Relaxed structures: P63/mmc Zr(0001) on Fd-3m Ge(100)

5 cells of Zr(0001) on 3 of Ge(100), with [1-100] along [001]; the film is strained by +4.9% and +0.9% in the plane and −2.1% along its normal. The learned potential PET-MAD placed the film on the substrate, for up to three pairs of terminations. DFT then relaxed up to 6 Å on each side of the interface, with the rest of the substrate held and the rest of the film rigid, and the same atoms of each slab alone.

The interface (Ge48H6Zr25), relaxed in r2SCAN+rVV10:
79
Lattice="4.0008 4.0008 0 -8.0016 4.0008 0 0 0 48" pbc="T T F"
H -2.807 2.016 6.974
H -1.188 2.007 6.979
H 1.194 2.016 6.974
H -5.189 6.008 6.979
H -2.807 6.016 6.974
H -1.188 6.008 6.979
Ge -3.996 2.009 7.918
Ge 0.005 2.009 7.918
Ge -3.996 6.01 7.918
Ge 0.003 0.008 9.296
Ge -3.997 4.009 9.296
Ge 0.003 4.009 9.296
Ge -5.998 4.005 10.705
Ge -1.997 4.005 10.705
Ge 2.004 4.005 10.705
Ge -2 2.005 12.126
Ge 2.001 2.005 12.126
Ge -2 6.005 12.126
Ge -4.001 2 13.542
Ge 0 2 13.542
Ge -4.001 6.001 13.542
Ge 0 0 14.957
Ge -4.001 4.001 14.957
Ge 0 4.001 14.957
Ge -6.001 4.001 16.372
Ge -2 4.001 16.372
Ge 2 4.001 16.372
Ge -2 2 17.786
Ge 2 2 17.786
Ge -2 6.001 17.786
Ge -4.001 2 19.201
Ge 0 2 19.201
Ge -4.001 6.001 19.201
Ge 0 0 20.615
Ge -4.001 4.001 20.615
Ge 0 4.001 20.615
Ge -6.001 4.001 22.029
Ge -2 4.001 22.029
Ge 2 4.001 22.029
Ge -2 2 23.444
Ge 2 2 23.444
Ge -2 6.001 23.444
Ge -4.006 5.998 24.827
Ge -4.003 2.032 24.854
Ge 0.002 1.986 24.893
Ge -4.033 4.04 26.27
Ge 0.022 4.04 26.263
Ge -4.047 7.936 26.292
Ge -1.999 4.033 27.645
Ge -6.037 4.004 27.693
Ge 1.968 3.998 27.791
Ge -1.598 5.997 29.048
Ge 1.241 1.929 29.087
Ge -1.446 2.103 29.097
Zr -2.582 4.313 30.909
Zr -5.753 3.856 30.955
Zr 0.535 5.207 30.985
Zr -4.936 6.95 30.985
Zr -0.093 2.098 31.481
Zr -3.118 6.332 33.416
Zr -3.904 3.074 33.465
Zr 2.272 4.529 33.539
Zr -0.877 4.043 33.577
Zr -6.173 5.407 33.607
Zr -0.172 2.1 36.049
Zr -5.773 3.7 36.049
Zr -2.573 4.5 36.049
Zr 0.628 5.3 36.049
Zr -4.973 6.901 36.049
Zr -3.959 3.116 38.623
Zr -0.759 3.916 38.623
Zr 2.442 4.716 38.623
Zr -6.36 5.516 38.623
Zr -3.159 6.317 38.623
Zr -0.198 2.089 41.006
Zr -5.799 3.689 41.006
Zr -2.599 4.49 41.006
Zr 0.602 5.29 41.006
Zr -4.999 6.89 41.006

The strained slab of P63/mmc Zr(0001) alone (Zr25), relaxed in r2SCAN+rVV10:
25
Lattice="4.0008 4.0008 0 -8.0016 4.0008 0 0 0 23.04" pbc="T T F"
Zr -0.237 2.099 6.562
Zr -5.839 3.696 6.561
Zr -2.646 4.495 6.568
Zr 0.55 5.31 6.566
Zr -5.04 6.894 6.57
Zr -0.796 3.921 8.949
Zr 2.399 4.732 8.946
Zr -6.402 5.519 8.948
Zr -4.007 3.13 8.953
Zr -3.193 6.328 8.951
Zr -0.213 2.105 11.523
Zr -5.814 3.705 11.523
Zr -2.613 4.505 11.523
Zr 0.588 5.306 11.523
Zr -5.014 6.906 11.523
Zr -3.999 3.121 14.097
Zr -0.799 3.921 14.097
Zr 2.402 4.722 14.097
Zr -6.4 5.522 14.097
Zr -3.199 6.322 14.097
Zr -0.239 2.094 16.479
Zr -5.84 3.695 16.479
Zr -2.639 4.495 16.479
Zr 0.561 5.295 16.479
Zr -5.04 6.895 16.479
